Relaxed structures from a DFT study of these cases:
- triethylaluminium adsorbed on methylated amorphous SiO2 (a model of SiOCH), with 2.8 Si-CH3 and 1.4 OH per nm²
- the reaction O-H* + AlEt3 → O-AlEt2* + C2H6 (AlEt3 = triethylaluminium) on methylated amorphous SiO2 (a model of SiOCH), with 2.8 Si-CH3 and 1.4 OH per nm²

They can include metastable forms and reference structures, such as a clean host or a free molecule. Learned potentials proposed many of the starting structures, and made any amorphous part.

A slab (AlC10H35O56Si29), relaxed in r2SCAN+rVV10 with the first 34 atoms held:
131
Lattice="12.0481 0 0 -0.1842 12.0409 0 0 0 32.5" pbc="T T F"
H 6.495 8.504 6
H 1.397 2.37 6.221
H 5.891 4.253 6.189
H 11.44 11.547 6.236
O 0.269 11.59 6.618
O 0.771 2.226 6.933
O 8.161 3.645 7.092
H 10.634 4.226 7.212
Si 6.606 3.958 7.436
Si 6.571 8.685 7.449
Si 0.771 0.764 7.654
O 7.192 10.182 7.744
H 2.94 4.14 7.884
Si 9.444 3.98 8.027
O 5.941 2.668 8.148
O 7.549 7.546 8.092
O 5.076 8.57 8.086
O 2.237 0.405 8.21
O 6.488 5.182 8.481
O 9.145 0.083 8.704
O 11.695 0.874 8.784
O 9.067 5.368 8.81
O 3.884 10.753 8.875
O 9.703 2.679 8.951
Si 7.654 6.183 8.968
Si 7.948 10.878 9
Si 3.326 0.06 9.346
Si 10.2 1.178 9.301
Si 4.285 9.267 9.312
O 8.806 9.659 9.647
O 2.968 8.441 9.835
O 6.863 11.426 10.101
O 5.329 9.28 10.562
O 2.308 11.819 10.685
Si 3.021 4.299 9.33
O 3.017 5.893 9.468
O 4.471 1.164 9.662
Si 5.368 2.512 9.671
O 4.389 3.746 9.991
O 1.808 3.595 10.149
O 7.311 6.459 10.518
Si 2.85 7.023 10.581
O 6.534 2.613 10.816
O 10.33 1.093 10.903
Si 9.2 9.476 11.211
O 1.406 6.789 11.285
O 11.728 3.276 11.535
O 10.681 10.027 11.469
O 4.134 7.034 11.584
Si 1.302 3.323 11.665
O 9.02 7.964 11.72
Si 7.094 11.466 11.716
Si 10.465 2.352 11.91
O 9.034 3.16 11.863
Si 4.968 8.402 11.92
Si 7.577 2.406 12.044
Si 7.675 7.086 11.957
Si 2.008 0.295 12.132
O 7.947 0.842 12.072
O 8.178 10.35 12.096
O 1.955 1.929 12.217
O 0.317 11.83 12.346
O 6.409 7.964 12.513
O 1.693 4.577 12.642
O 5.863 11.27 12.741
Si 1.159 6.126 12.753
Si 11.432 10.598 12.775
O 3.976 9.254 12.867
O 8 5.965 13.047
O 0.253 9.352 13.305
O 2.737 11.623 13.261
O 10.763 1.827 13.401
O 11.703 6.125 13.358
O 7.079 2.752 13.546
H 9.201 3.9 13.748
O 1.936 7.183 13.73
O 10.387 11.251 13.86
Si 3.354 10.283 13.959
Si 10.286 0.704 14.45
Si 1.133 8.476 14.357
Si 5.967 11.238 14.41
O 9.155 4.275 14.637
Si 8.501 5.777 14.592
H 7.066 9.103 14.638
H 8.276 10.371 14.767
O 6.242 0.717 14.93
O 8.79 1.04 14.887
Si 7.366 1.878 14.934
Si 11.308 6.47 14.946
O 2.256 9.51 14.877
O 4.528 10.72 14.948
O 9.72 6.805 14.955
C 7.259 10.1 15.037
O 0.073 7.839 15.391
H 6.235 5.483 15.476
H 0.148 0.858 15.652
H 11.462 4.145 15.73
H 6.835 7.125 15.724
O 11.234 0.888 15.794
C 7.111 6.069 15.754
H 1.711 0.127 15.953
H 0.892 5.069 16.08
C 11.847 5.11 16.056
H 7.191 10.056 16.126
H 10.306 9.93 16.239
C 7.187 2.778 16.514
H 6.235 3.31 16.559
H 1.804 1.716 16.746
H 7.999 3.468 16.72
H 7.38 5.831 16.783
C 1.885 0.636 16.917
H 2.94 0.435 17.127
H 11.508 5.283 17.079
H 7.177 2.019 17.301
H 9.227 9.071 17.32
C 9.995 9.852 17.285
H 8.611 11.526 17.339
H 10.172 3 17.536
Al 11.047 0.613 17.784
H 10.862 9.472 17.832
C 9.526 11.199 17.853
C 0.928 0.14 18.014
H 0.864 11.095 18.112
C 10.501 2.416 18.407
H 0.447 3.31 18.548
H 9.214 11.064 18.898
H 1.268 0.551 18.972
H 9.61 2.339 19.043
C 11.592 3.195 19.155
H 11.276 4.2 19.455
H 11.898 2.676 20.067

A slab (AlC10H35O56Si29), relaxed in r2SCAN+rVV10 with the first 34 atoms held:
131
Lattice="12.0481 0 0 -0.1842 12.0409 0 0 0 32.5" pbc="T T F"
H 6.495 8.504 6
H 1.397 2.37 6.221
H 5.891 4.253 6.189
H 11.44 11.547 6.236
O 0.269 11.59 6.618
O 0.771 2.226 6.933
O 8.161 3.645 7.092
H 10.634 4.226 7.212
Si 6.606 3.958 7.436
Si 6.571 8.685 7.449
Si 0.771 0.764 7.654
O 7.192 10.182 7.744
H 2.94 4.14 7.884
Si 9.444 3.98 8.027
O 5.941 2.668 8.148
O 7.549 7.546 8.092
O 5.076 8.57 8.086
O 2.237 0.405 8.21
O 6.488 5.182 8.481
O 9.145 0.083 8.704
O 11.695 0.874 8.784
O 9.067 5.368 8.81
O 3.884 10.753 8.875
O 9.703 2.679 8.951
Si 7.654 6.183 8.968
Si 7.948 10.878 9
Si 3.326 0.06 9.346
Si 10.2 1.178 9.301
Si 4.285 9.267 9.312
O 8.806 9.659 9.647
O 2.968 8.441 9.835
O 6.863 11.426 10.101
O 5.329 9.28 10.562
O 2.308 11.819 10.685
Si 3.018 4.299 9.329
O 3.011 5.893 9.464
O 4.47 1.165 9.66
Si 5.364 2.514 9.667
O 4.387 3.748 9.99
O 1.807 3.592 10.146
O 7.314 6.455 10.52
Si 2.85 7.022 10.578
O 6.535 2.615 10.805
O 10.329 1.096 10.905
Si 9.198 9.481 11.216
O 1.405 6.788 11.282
O 11.726 3.28 11.53
O 10.671 10.039 11.505
O 4.137 7.027 11.577
Si 1.301 3.317 11.66
O 9.019 7.968 11.719
Si 7.09 11.468 11.713
Si 10.462 2.36 11.906
O 9.029 3.165 11.859
Si 4.967 8.398 11.916
Si 7.573 2.409 12.034
Si 7.676 7.087 11.957
Si 2.006 0.287 12.136
O 7.943 0.845 12.07
O 8.172 10.352 12.098
O 1.949 1.924 12.213
O 0.316 11.822 12.36
O 6.408 7.96 12.513
O 1.691 4.572 12.639
Si 1.16 6.121 12.748
O 5.854 11.269 12.729
Si 11.429 10.601 12.813
O 3.971 9.247 12.857
O 8.009 5.97 13.05
O 0.237 9.345 13.336
O 2.745 11.614 13.257
O 10.759 1.847 13.404
O 11.702 6.118 13.357
O 7.062 2.762 13.53
O 1.935 7.173 13.729
H 9.168 3.894 13.752
O 10.394 11.26 13.915
Si 3.358 10.275 13.956
Si 1.139 8.466 14.367
Si 5.97 11.231 14.397
Si 10.288 0.724 14.458
O 9.14 4.27 14.642
Si 8.5 5.78 14.597
H 7.099 9.112 14.622
H 8.29 10.397 14.756
O 6.234 0.712 14.91
O 8.78 1.071 14.868
Si 7.343 1.885 14.915
Si 11.317 6.458 14.945
O 2.272 9.489 14.872
O 4.543 10.694 14.939
O 9.73 6.792 14.969
C 7.276 10.111 15.021
O 0.091 7.811 15.408
H 6.234 5.5 15.487
H 11.372 4.144 15.707
H 6.834 7.147 15.7
O 11.289 0.932 15.77
C 7.111 6.092 15.753
H 11.601 1.839 15.888
H 2.069 0.381 15.993
H 0.885 4.956 15.989
C 11.847 5.07 16.031
H 7.204 10.065 16.11
H 10.038 9.498 16.377
C 7.092 2.796 16.48
H 6.101 3.253 16.485
H 7.838 3.552 16.692
H 7.378 5.877 16.788
H 0.8 10.315 16.922
C 2.258 0.023 17.012
H 3.023 11.521 16.979
H 11.57 5.248 17.071
H 8.77 11.553 17.211
H 7.112 2.056 17.284
H 9.894 2.895 17.337
C 9.756 9.627 17.425
C 0.908 11.216 17.538
H 2.418 0.911 17.631
H 8.848 9.033 17.584
Al 11.428 0.14 17.651
C 9.586 11.108 17.797
H 10.551 9.161 18.013
H 0.26 2.526 18.095
C 10.171 2.727 18.384
C 11.476 1.932 18.505
H 1.164 10.834 18.536
H 9.335 2.189 18.838
H 9.238 11.181 18.837
H 10.213 3.715 18.858
H 11.734 1.82 19.566

A slab (AlC10H35O56Si29), relaxed in r2SCAN+rVV10 with the first 34 atoms held:
131
Lattice="12.0481 0 0 -0.1842 12.0409 0 0 0 32.5" pbc="T T F"
H 6.495 8.504 6
H 1.397 2.37 6.221
H 5.891 4.253 6.189
H 11.44 11.547 6.236
O 0.269 11.59 6.618
O 0.771 2.226 6.933
O 8.161 3.645 7.092
H 10.634 4.226 7.212
Si 6.606 3.958 7.436
Si 6.571 8.685 7.449
Si 0.771 0.764 7.654
O 7.192 10.182 7.744
H 2.94 4.14 7.884
Si 9.444 3.98 8.027
O 5.941 2.668 8.148
O 7.549 7.546 8.092
O 5.076 8.57 8.086
O 2.237 0.405 8.21
O 6.488 5.182 8.481
O 9.145 0.083 8.704
O 11.695 0.874 8.784
O 9.067 5.368 8.81
O 3.884 10.753 8.875
O 9.703 2.679 8.951
Si 7.654 6.183 8.968
Si 7.948 10.878 9
Si 3.326 0.06 9.346
Si 10.2 1.178 9.301
Si 4.285 9.267 9.312
O 8.806 9.659 9.647
O 2.968 8.441 9.835
O 6.863 11.426 10.101
O 5.329 9.28 10.562
O 2.308 11.819 10.685
Si 3.018 4.298 9.329
O 3.013 5.893 9.463
O 4.471 1.164 9.66
Si 5.364 2.513 9.667
O 4.386 3.747 9.99
O 1.806 3.593 10.146
O 7.314 6.457 10.52
Si 2.85 7.022 10.577
O 6.535 2.615 10.804
O 10.329 1.096 10.905
Si 9.198 9.482 11.216
O 1.406 6.786 11.281
O 11.726 3.279 11.532
O 10.67 10.04 11.506
O 4.137 7.028 11.578
Si 1.301 3.317 11.661
O 9.019 7.968 11.72
Si 7.09 11.469 11.714
Si 10.461 2.36 11.906
O 9.029 3.166 11.857
Si 4.968 8.399 11.917
Si 7.573 2.41 12.033
Si 7.676 7.088 11.957
Si 2.006 0.287 12.137
O 7.942 0.846 12.07
O 8.172 10.353 12.098
O 1.95 1.923 12.214
O 0.315 11.823 12.359
O 6.408 7.961 12.513
O 1.693 4.572 12.639
Si 1.161 6.121 12.748
O 5.854 11.27 12.729
Si 11.429 10.602 12.814
O 3.972 9.246 12.858
O 8.006 5.97 13.051
O 0.238 9.346 13.337
O 2.744 11.613 13.257
O 10.753 1.847 13.404
O 11.703 6.117 13.355
O 7.064 2.764 13.529
O 1.936 7.173 13.726
H 9.168 3.894 13.753
O 10.395 11.26 13.917
Si 3.357 10.275 13.957
Si 1.139 8.465 14.367
Si 5.968 11.234 14.397
Si 10.284 0.724 14.459
O 9.142 4.272 14.642
Si 8.501 5.782 14.596
H 7.08 9.111 14.651
H 8.287 10.386 14.735
O 6.229 0.716 14.907
O 8.776 1.065 14.871
Si 7.341 1.885 14.914
Si 11.317 6.457 14.943
O 2.273 9.488 14.873
O 4.542 10.696 14.94
O 9.731 6.794 14.966
C 7.276 10.117 15.025
O 0.093 7.809 15.408
H 6.233 5.515 15.492
H 11.401 4.136 15.674
H 6.853 7.153 15.721
O 11.286 0.935 15.769
C 7.117 6.094 15.758
H 11.581 1.847 15.895
H 2.086 0.405 15.991
H 0.886 4.978 16.016
C 11.845 5.067 16.027
H 7.223 10.095 16.116
H 10.036 9.52 16.329
C 7.094 2.799 16.477
H 6.111 3.273 16.475
H 7.853 3.542 16.691
H 7.39 5.864 16.789
H 0.836 10.329 16.916
C 2.274 0.052 17.012
H 3.046 11.562 16.987
H 11.533 5.222 17.061
H 8.779 11.546 17.24
H 7.097 2.059 17.281
H 9.905 2.917 17.36
C 9.783 9.622 17.387
C 0.931 11.232 17.532
Al 11.441 0.138 17.648
H 2.418 0.944 17.629
H 8.886 9.015 17.558
C 9.61 11.091 17.799
H 10.6 9.15 17.94
H 0.265 2.526 18.107
C 10.177 2.722 18.404
C 11.483 1.926 18.512
H 1.187 10.852 18.532
H 9.338 2.172 18.84
H 9.282 11.136 18.848
H 10.216 3.697 18.904
H 11.744 1.801 19.57

A slab (AlC10H35O56Si29), relaxed in r2SCAN+rVV10 with the first 34 atoms held:
131
Lattice="12.0481 0 0 -0.1842 12.0409 0 0 0 32.5" pbc="T T F"
H 6.495 8.504 6
H 1.397 2.37 6.221
H 5.891 4.253 6.189
H 11.44 11.547 6.236
O 0.269 11.59 6.618
O 0.771 2.226 6.933
O 8.161 3.645 7.092
H 10.634 4.226 7.212
Si 6.606 3.958 7.436
Si 6.571 8.685 7.449
Si 0.771 0.764 7.654
O 7.192 10.182 7.744
H 2.94 4.14 7.884
Si 9.444 3.98 8.027
O 5.941 2.668 8.148
O 7.549 7.546 8.092
O 5.076 8.57 8.086
O 2.237 0.405 8.21
O 6.488 5.182 8.481
O 9.145 0.083 8.704
O 11.695 0.874 8.784
O 9.067 5.368 8.81
O 3.884 10.753 8.875
O 9.703 2.679 8.951
Si 7.654 6.183 8.968
Si 7.948 10.878 9
Si 3.326 0.06 9.346
Si 10.2 1.178 9.301
Si 4.285 9.267 9.312
O 8.806 9.659 9.647
O 2.968 8.441 9.835
O 6.863 11.426 10.101
O 5.329 9.28 10.562
O 2.308 11.819 10.685
Si 3.018 4.299 9.33
O 3.027 5.894 9.459
O 4.474 1.162 9.662
Si 5.368 2.513 9.67
O 4.383 3.742 9.992
O 1.8 3.611 10.154
O 7.309 6.465 10.516
Si 2.857 7.021 10.573
O 6.538 2.627 10.807
O 10.323 1.085 10.904
Si 9.2 9.485 11.214
O 1.41 6.783 11.27
O 11.726 3.255 11.541
O 10.674 10.041 11.487
O 4.138 7.03 11.58
Si 1.297 3.315 11.666
O 9.021 7.97 11.721
Si 7.087 11.468 11.716
Si 10.466 2.329 11.93
O 9.04 3.153 11.875
Si 4.971 8.399 11.919
Si 7.575 2.412 12.038
Si 7.677 7.092 11.952
Si 2.006 0.294 12.131
O 7.93 0.847 12.063
O 8.17 10.351 12.098
O 1.971 1.929 12.208
O 0.314 11.839 12.34
O 6.411 7.963 12.517
O 1.672 4.575 12.651
Si 1.147 6.125 12.734
O 5.857 11.269 12.745
Si 11.428 10.616 12.793
O 3.978 9.241 12.873
O 8.007 5.962 13.033
O 11.677 6.144 13.318
O 0.261 9.36 13.296
O 2.734 11.605 13.253
O 10.762 1.817 13.421
O 7.063 2.764 13.536
H 9.2 3.876 13.739
O 1.916 7.172 13.727
O 10.41 11.254 13.9
Si 3.352 10.273 13.959
Si 1.127 8.478 14.347
Si 5.955 11.255 14.413
Si 10.3 0.711 14.515
O 9.164 4.268 14.622
Si 8.49 5.758 14.577
H 7.041 9.124 14.728
H 8.266 10.385 14.721
O 8.752 1.009 14.829
O 6.201 0.74 14.925
Si 7.359 1.872 14.911
Si 11.293 6.479 14.901
O 2.257 9.496 14.88
H 3.071 1.48 15.034
O 9.705 6.786 14.971
O 4.522 10.718 14.951
H 1.494 2.258 15.123
C 7.263 10.14 15.057
H 6.21 5.464 15.412
O 0.055 7.835 15.376
H 3.319 3.924 15.63
C 2.375 1.977 15.713
C 7.083 6.041 15.719
H 6.808 7.099 15.698
H 11.398 4.149 15.753
H 0.918 5 15.766
H 0.007 0.849 15.919
O 11.097 0.918 15.904
C 11.89 5.096 15.972
H 7.24 10.159 16.15
H 2.871 6.68 16.268
C 2.991 3.206 16.394
H 2.065 1.23 16.454
C 7.225 2.778 16.496
H 6.329 3.399 16.525
H 8.097 3.39 16.711
H 7.327 5.785 16.751
H 3.922 2.898 16.896
H 11.735 5.354 17.023
H 4.272 6.149 17.174
H 7.127 2.023 17.28
C 3.309 6.658 17.271
H 3.518 7.696 17.548
Al 1.901 4.11 17.765
H 0.009 2.432 18.093
C 2.398 5.943 18.279
H 1.487 6.533 18.443
C 0.58 3.069 18.78
H 11.02 4.524 19.069
H 2.885 5.922 19.263
H 1.141 2.36 19.406
C 11.665 3.872 19.664
H 11.004 3.231 20.254
H 0.152 4.517 20.365

A slab (AlC10H35O56Si29), relaxed in r2SCAN+rVV10 with the first 34 atoms held:
131
Lattice="12.0481 0 0 -0.1842 12.0409 0 0 0 32.5" pbc="T T F"
H 6.495 8.504 6
H 1.397 2.37 6.221
H 5.891 4.253 6.189
H 11.44 11.547 6.236
O 0.269 11.59 6.618
O 0.771 2.226 6.933
O 8.161 3.645 7.092
H 10.634 4.226 7.212
Si 6.606 3.958 7.436
Si 6.571 8.685 7.449
Si 0.771 0.764 7.654
O 7.192 10.182 7.744
H 2.94 4.14 7.884
Si 9.444 3.98 8.027
O 5.941 2.668 8.148
O 7.549 7.546 8.092
O 5.076 8.57 8.086
O 2.237 0.405 8.21
O 6.488 5.182 8.481
O 9.145 0.083 8.704
O 11.695 0.874 8.784
O 9.067 5.368 8.81
O 3.884 10.753 8.875
O 9.703 2.679 8.951
Si 7.654 6.183 8.968
Si 7.948 10.878 9
Si 3.326 0.06 9.346
Si 10.2 1.178 9.301
Si 4.285 9.267 9.312
O 8.806 9.659 9.647
O 2.968 8.441 9.835
O 6.863 11.426 10.101
O 5.329 9.28 10.562
O 2.308 11.819 10.685
Si 3.018 4.302 9.33
O 3.025 5.897 9.467
O 4.474 1.162 9.662
Si 5.369 2.513 9.673
O 4.382 3.742 9.991
O 1.797 3.619 10.15
O 7.299 6.466 10.513
Si 2.853 7.024 10.58
O 6.53 2.624 10.823
O 10.32 1.083 10.903
Si 9.197 9.477 11.213
O 1.407 6.796 11.28
O 11.712 3.266 11.522
O 10.675 10.023 11.477
O 4.132 7.036 11.59
Si 1.281 3.323 11.658
O 9.013 7.964 11.721
Si 7.09 11.464 11.717
Si 10.464 2.329 11.925
O 9.036 3.149 11.882
Si 4.965 8.406 11.922
Si 7.666 7.089 11.95
Si 1.997 0.3 12.125
O 7.936 0.841 12.062
Si 7.574 2.404 12.051
O 8.172 10.347 12.098
O 1.95 1.934 12.194
O 0.306 11.84 12.312
O 6.404 7.967 12.518
O 1.646 4.58 12.649
Si 1.133 6.133 12.739
Si 11.441 10.605 12.771
O 5.863 11.271 12.752
O 3.972 9.256 12.87
O 7.984 5.951 13.025
O 11.659 6.167 13.312
O 0.303 9.362 13.254
O 2.716 11.617 13.261
O 10.787 1.811 13.408
O 7.082 2.737 13.561
H 9.209 3.885 13.733
O 1.908 7.161 13.749
O 10.435 11.236 13.891
Si 3.346 10.287 13.96
H 3.833 1.83 14.18
H 3.529 3.563 14.285
Si 1.129 8.486 14.34
Si 5.969 11.231 14.42
Si 10.348 0.697 14.503
O 9.187 4.285 14.613
Si 8.475 5.758 14.568
H 7.05 9.079 14.681
H 8.267 10.348 14.736
O 8.804 0.991 14.832
Si 7.41 1.844 14.93
C 3.616 2.647 14.871
Si 11.26 6.518 14.889
O 9.67 6.816 14.948
O 2.259 9.499 14.884
O 4.52 10.73 14.95
O 6.268 0.699 14.966
C 7.258 10.086 15.045
H 1.472 2.392 15.059
H 6.211 5.398 15.416
O 0.018 7.882 15.352
H 4.499 2.755 15.506
C 2.354 2.406 15.716
H 11.493 4.181 15.682
C 7.064 6.01 15.713
H 6.751 7.055 15.676
H 0.917 5.2 15.841
H 3.444 5.617 15.82
H 0.079 0.869 15.88
O 11.167 0.907 15.878
C 11.875 5.158 15.976
H 7.217 10.073 16.137
H 2.403 1.409 16.179
C 7.322 2.751 16.521
H 6.454 3.406 16.583
H 8.22 3.333 16.713
H 7.319 5.777 16.747
C 3.311 5.399 16.888
H 11.647 5.344 17.027
Al 2.179 3.797 17.111
H 4.319 5.121 17.233
H 7.225 1.995 17.304
H 1.879 7.007 17.283
H 3.551 7.502 17.488
C 2.86 6.665 17.627
H 11.45 2.537 18.096
H 0.657 1.4 18.536
H 2.771 6.493 18.702
C 0.206 2.357 18.813
C 1.241 3.488 18.809
H 0.78 4.426 19.145
H 2.01 3.284 19.568
H 11.79 2.215 19.794

A slab (AlC10H35O56Si29), relaxed in r2SCAN+rVV10 with the first 34 atoms held:
131
Lattice="12.0481 0 0 -0.1842 12.0409 0 0 0 32.5" pbc="T T F"
H 6.495 8.504 6
H 1.397 2.37 6.221
H 5.891 4.253 6.189
H 11.44 11.547 6.236
O 0.269 11.59 6.618
O 0.771 2.226 6.933
O 8.161 3.645 7.092
H 10.634 4.226 7.212
Si 6.606 3.958 7.436
Si 6.571 8.685 7.449
Si 0.771 0.764 7.654
O 7.192 10.182 7.744
H 2.94 4.14 7.884
Si 9.444 3.98 8.027
O 5.941 2.668 8.148
O 7.549 7.546 8.092
O 5.076 8.57 8.086
O 2.237 0.405 8.21
O 6.488 5.182 8.481
O 9.145 0.083 8.704
O 11.695 0.874 8.784
O 9.067 5.368 8.81
O 3.884 10.753 8.875
O 9.703 2.679 8.951
Si 7.654 6.183 8.968
Si 7.948 10.878 9
Si 3.326 0.06 9.346
Si 10.2 1.178 9.301
Si 4.285 9.267 9.312
O 8.806 9.659 9.647
O 2.968 8.441 9.835
O 6.863 11.426 10.101
O 5.329 9.28 10.562
O 2.308 11.819 10.685
Si 3.022 4.3 9.329
O 3.02 5.894 9.464
O 4.47 1.164 9.66
Si 5.367 2.512 9.67
O 4.39 3.747 9.99
O 1.811 3.596 10.148
O 7.315 6.457 10.52
Si 2.851 7.022 10.579
O 6.532 2.607 10.815
O 10.332 1.095 10.903
Si 9.201 9.479 11.213
O 1.406 6.785 11.278
O 11.729 3.28 11.529
O 10.676 10.039 11.484
O 4.137 7.031 11.581
Si 1.303 3.323 11.663
O 9.024 7.965 11.718
Si 7.092 11.466 11.715
O 9.029 3.166 11.845
Si 10.461 2.363 11.899
Si 4.971 8.399 11.919
Si 7.579 2.404 12.039
Si 7.681 7.086 11.958
Si 2.007 0.293 12.134
O 7.95 0.84 12.074
O 8.172 10.346 12.095
O 1.952 1.929 12.217
O 0.316 11.833 12.359
O 6.412 7.961 12.513
O 1.692 4.577 12.642
Si 1.159 6.127 12.749
O 5.859 11.271 12.737
Si 11.423 10.608 12.796
O 3.981 9.249 12.868
O 8.012 5.967 13.049
O 0.236 9.358 13.328
O 2.744 11.618 13.255
O 10.743 1.849 13.397
O 11.702 6.122 13.354
O 7.089 2.753 13.543
O 1.932 7.189 13.722
H 9.193 3.891 13.76
O 10.372 11.269 13.873
Si 3.357 10.279 13.957
Si 1.13 8.477 14.363
Si 5.965 11.24 14.406
Si 10.286 0.726 14.456
O 9.151 4.27 14.647
Si 8.504 5.776 14.597
H 7.061 9.107 14.683
H 8.274 10.377 14.701
O 6.24 0.719 14.92
O 8.791 1.047 14.916
Si 7.361 1.882 14.935
Si 11.318 6.458 14.946
O 2.26 9.506 14.875
O 4.53 10.717 14.948
O 9.73 6.792 14.968
C 7.272 10.119 15.032
O 0.083 7.821 15.399
H 0.117 1.338 15.49
H 6.235 5.494 15.476
H 1.672 2.069 15.564
O 11.304 0.961 15.744
H 11.453 4.131 15.722
C 7.111 6.082 15.75
H 6.836 7.138 15.706
H 2.23 0.441 15.992
H 0.916 5.019 16.011
C 11.873 5.086 16.035
H 7.253 10.119 16.124
H 9.988 10.03 16.31
C 2.127 1.464 16.37
H 3.143 1.865 16.45
C 7.121 2.803 16.494
H 6.154 3.309 16.488
H 7.903 3.521 16.711
H 7.375 5.856 16.783
H 0.356 10.25 16.98
H 11.58 5.262 17.071
H 7.101 2.066 17.3
C 10.307 9.847 17.341
H 10.388 8.76 17.444
H 10.047 3.212 17.516
Al 11.657 0.512 17.68
C 1.33 1.524 17.683
C 11.613 10.584 17.664
H 1.189 2.573 17.969
H 9.489 10.175 17.991
H 9.168 0.886 18.074
H 1.956 1.096 18.476
C 10.017 2.825 18.539
C 10.069 1.293 18.557
H -0.083 10.271 18.657
H 9.116 3.235 19.011
H 10.876 3.257 19.059
H 10.007 0.936 19.593

A slab (C4H20O56Si29), relaxed in r2SCAN+rVV10 with the first 34 atoms held:
109
Lattice="12.0481 0 0 -0.1842 12.0409 0 0 0 32.5" pbc="T T F"
H 6.495 8.504 6
H 1.397 2.37 6.221
H 5.891 4.253 6.189
H 11.44 11.547 6.236
O 0.269 11.59 6.618
O 0.771 2.226 6.933
O 8.161 3.645 7.092
H 10.634 4.226 7.212
Si 6.606 3.958 7.436
Si 6.571 8.685 7.449
Si 0.771 0.764 7.654
O 7.192 10.182 7.744
H 2.94 4.14 7.884
Si 9.444 3.98 8.027
O 5.941 2.668 8.148
O 7.549 7.546 8.092
O 5.076 8.57 8.086
O 2.237 0.405 8.21
O 6.488 5.182 8.481
O 9.145 0.083 8.704
O 11.695 0.874 8.784
O 9.067 5.368 8.81
O 3.884 10.753 8.875
O 9.703 2.679 8.951
Si 7.654 6.183 8.968
Si 7.948 10.878 9
Si 3.326 0.06 9.346
Si 10.2 1.178 9.301
Si 4.285 9.267 9.312
O 8.806 9.659 9.647
O 2.968 8.441 9.835
O 6.863 11.426 10.101
O 5.329 9.28 10.562
O 2.308 11.819 10.685
Si 3.014 4.297 9.332
O 3.009 5.892 9.471
O 4.473 1.164 9.663
Si 5.368 2.515 9.671
O 4.384 3.745 9.99
O 1.802 3.595 10.152
O 7.306 6.465 10.516
Si 2.849 7.024 10.582
O 6.538 2.627 10.811
O 10.325 1.085 10.903
Si 9.201 9.48 11.211
O 1.409 6.794 11.295
O 11.728 3.257 11.548
O 10.682 10.025 11.469
O 4.136 7.033 11.583
Si 1.299 3.316 11.669
O 9.017 7.968 11.72
Si 7.093 11.466 11.715
Si 10.47 2.326 11.933
O 9.044 3.15 11.878
Si 4.967 8.403 11.919
Si 7.579 2.411 12.04
Si 7.672 7.092 11.953
Si 2.007 0.296 12.131
O 7.933 0.845 12.063
O 8.18 10.354 12.097
O 1.965 1.929 12.219
O 0.318 11.829 12.331
O 6.407 7.967 12.518
O 1.689 4.575 12.644
O 5.863 11.263 12.743
Si 1.161 6.122 12.758
Si 11.44 10.596 12.772
O 3.971 9.25 12.867
O 7.997 5.963 13.035
O 0.283 9.346 13.27
O 2.736 11.623 13.264
O 10.77 1.799 13.417
O 11.701 6.129 13.361
O 7.072 2.757 13.541
H 9.215 3.893 13.737
O 1.936 7.17 13.747
O 10.419 11.225 13.885
Si 3.353 10.283 13.956
Si 1.136 8.478 14.344
Si 5.965 11.245 14.411
Si 10.318 0.683 14.501
O 9.17 4.28 14.621
Si 8.501 5.771 14.575
H 7.05 9.109 14.707
H 8.274 10.37 14.717
O 8.78 1.014 14.834
O 6.229 0.725 14.929
Si 7.381 1.864 14.912
Si 11.299 6.485 14.94
O 2.254 9.512 14.88
O 4.529 10.714 14.949
O 9.708 6.811 14.952
C 7.269 10.122 15.048
H 6.234 5.456 15.439
O 0.057 7.863 15.379
C 7.102 6.048 15.731
H 6.814 7.101 15.702
H 11.432 4.174 15.773
O 11.15 0.85 15.879
H 11.957 0.345 15.993
H 0.877 5.081 16.084
C 11.834 5.14 16.073
H 7.243 10.13 16.14
C 7.243 2.767 16.5
H 6.328 3.357 16.547
H 8.096 3.407 16.699
H 7.362 5.804 16.761
H 11.509 5.349 17.095
H 7.184 2.008 17.284
